Relaxed structures: P4/mbm V3B2(100) on I4/mmm Nd2O2Te(103)

6 cells of V3B2(100) on 3 of Nd2O2Te(103), with [001] along [3-1-1]; the film is strained by +4.4% and +0.2% in the plane and −0.6% along its normal. The learned potential PET-MAD placed the film on the substrate, for up to three pairs of terminations. DFT then relaxed up to 6 Å on each side of the interface, with the rest of the substrate held and the rest of the film rigid, and the same atoms of each slab alone.

The strained slab of P4/mbm V3B2(100) alone (48 B and 72 V atoms), relaxed in r2SCAN+rVV10:
120
Lattice="2.0228 8.8423 0 -12.1368 0 0 0 0 24" pbc="T T F"
B -5.066 0.783 6.796
B -10.798 2.256 6.796
B -4.392 3.73 6.796
B -10.123 5.204 6.795
B -3.718 6.678 6.796
B -9.449 8.151 6.796
V -9.664 0.417 7.064
V -3.259 1.891 7.064
V -8.99 3.365 7.064
V -2.584 4.838 7.064
V -8.316 6.312 7.064
V -1.91 7.786 7.064
V -0.25 1.099 7.71
V -5.981 2.573 7.71
V 0.425 4.047 7.71
V -5.307 5.521 7.71
V 1.099 6.994 7.71
V -4.632 8.468 7.71
B -2.259 0.063 8.13
B -7.99 1.536 8.13
B -1.585 3.01 8.13
B -7.316 4.484 8.13
B -0.91 5.957 8.13
B -6.642 7.431 8.13
V -4.432 0.618 8.821
V -10.163 2.091 8.821
V -3.757 3.565 8.821
V -9.489 5.039 8.821
V -3.083 6.513 8.821
V -8.814 7.986 8.821
B -6.685 1.198 9.348
B -0.279 2.672 9.348
B -6.011 4.145 9.348
B 0.395 5.619 9.348
B -5.336 7.093 9.348
B 1.069 8.566 9.348
V -8.638 0.137 9.815
V -2.233 1.611 9.815
V -7.964 3.084 9.815
V -1.558 4.558 9.815
V -7.29 6.032 9.815
V -0.884 7.505 9.815
V -11.543 0.883 10.572
V -5.138 2.357 10.572
V -10.869 3.83 10.572
V -4.463 5.304 10.572
V -10.195 6.778 10.572
V -3.789 8.252 10.572
B -3.808 0.458 10.993
B -9.539 1.932 10.993
B -3.134 3.406 10.993
B -8.865 4.88 10.993
B -2.459 6.353 10.993
B -8.191 7.827 10.993
V -7.3 1.357 11.6
V -0.895 2.83 11.6
V -6.626 4.304 11.6
V -0.22 5.778 11.6
V -5.952 7.252 11.6
V 0.454 8.725 11.6
B -5.083 0.783 12.233
B -10.815 2.257 12.233
B -4.409 3.73 12.233
B -10.14 5.204 12.233
B -3.735 6.678 12.233
B -9.466 8.152 12.233
V -9.506 0.366 12.62
V -3.101 1.84 12.62
V -8.832 3.313 12.62
V -2.427 4.787 12.62
V -8.158 6.261 12.62
V -1.752 7.735 12.62
V -0.24 1.102 13.405
V -5.971 2.576 13.405
V 0.434 4.05 13.405
V -5.297 5.524 13.405
V 1.109 6.997 13.405
V -4.623 8.471 13.405
B -2.21 0.043 13.797
B -7.941 1.517 13.797
B -1.536 2.99 13.797
B -7.267 4.464 13.797
B -0.861 5.938 13.797
B -6.592 7.412 13.797
V -4.462 0.624 14.427
V -10.194 2.098 14.427
V -3.788 3.572 14.427
V -9.519 5.045 14.427
V -3.114 6.519 14.427
V -8.845 7.993 14.427
B -6.643 1.186 15.099
B -0.237 2.66 15.099
B -5.969 4.134 15.099
B 0.437 5.607 15.099
B -5.294 7.081 15.099
B 1.111 8.555 15.099
V -8.607 0.12 15.465
V -2.202 1.594 15.465
V -7.933 3.067 15.465
V -1.527 4.541 15.465
V -7.259 6.015 15.465
V -0.853 7.489 15.465
V -11.475 0.868 16.194
V -5.069 2.342 16.194
V -10.8 3.816 16.194
V -4.395 5.289 16.194
V -10.126 6.763 16.194
V -3.72 8.237 16.194
B -3.807 0.453 16.5
B -9.538 1.927 16.5
B -3.132 3.401 16.5
B -8.864 4.875 16.5
B -2.458 6.348 16.5
B -8.19 7.822 16.5
V -7.532 1.393 17.169
V -1.127 2.867 17.169
V -6.858 4.34 17.169
V -0.453 5.814 17.169
V -6.184 7.288 17.169
V 0.222 8.761 17.169
